Relaxed structures from a DFT study of gaseous As2H4; name: diarsane

They can include metastable forms and fragments. An ion may have rearranged or come apart. Learned potentials proposed many of the starting structures.

The neutral form of the molecule with SMILES [AsH2][AsH2] (2 As and 4 H atoms, singlet), relaxed in ωB97X-D3(BJ):
6
pbc="F F F"
As -1.002 0.014 -0.68
As 1.002 -0.015 0.68
H -1.664 1.064 0.194
H -1.639 -1.114 0.112
H 1.665 -1.064 -0.195
H 1.637 1.115 -0.11

The cation of the molecule with SMILES [AsH2][AsH2] (2 As and 4 H atoms, charge +1, doublet), relaxed in ωB97X-D3(BJ):
6
pbc="F F F"
As -1.057 0.042 -0.515
As 1.058 -0.035 0.516
H -1.736 1.144 0.253
H -1.741 -1.161 0.077
H 1.733 -1.149 -0.238
H 1.745 1.158 -0.093

The anion of the molecule with SMILES [AsH2][AsH2] (2 As and 4 H atoms, charge -1, doublet), relaxed in ωB97X-D3(BJ):
6
pbc="F F F"
As -1.437 0.457 -0.027
As 1.437 -0.458 0.095
H -1.761 -0.62 1.001
H -1.621 -0.519 -1.182
H 1.717 0.523 -1.038
H 1.665 0.617 1.15

The neutral form of the molecule with SMILES [AsH][AsH2] (2 As and 3 H atoms, doublet), relaxed in ωB97X-D3(BJ):
5
pbc="F F F"
As 0.932 -1.116 -0.497
As -0.204 0.526 0.824
H 1.606 -0.028 -1.32
H -1.062 1.055 -0.309
H -1.272 -0.437 1.303

The cation of the molecule with SMILES [AsH][AsH2] (2 As and 3 H atoms, charge +1, singlet), relaxed in ωB97X-D3(BJ):
5
pbc="F F F"
As 1.118 -1.155 -0.473
As -0.413 0.111 0.431
H 1.283 -0.098 -1.553
H -0.864 1.434 -0.077
H -1.124 -0.292 1.672

The anion of the molecule with SMILES [AsH][AsH2] (2 As and 3 H atoms, charge -1, singlet), relaxed in ωB97X-D3(BJ):
5
pbc="F F F"
As 0.613 -1.038 -0.995
As -0.178 0.618 0.533
H 2.014 -0.429 -0.936
H -1.477 1.075 -0.136
H -0.972 -0.226 1.534
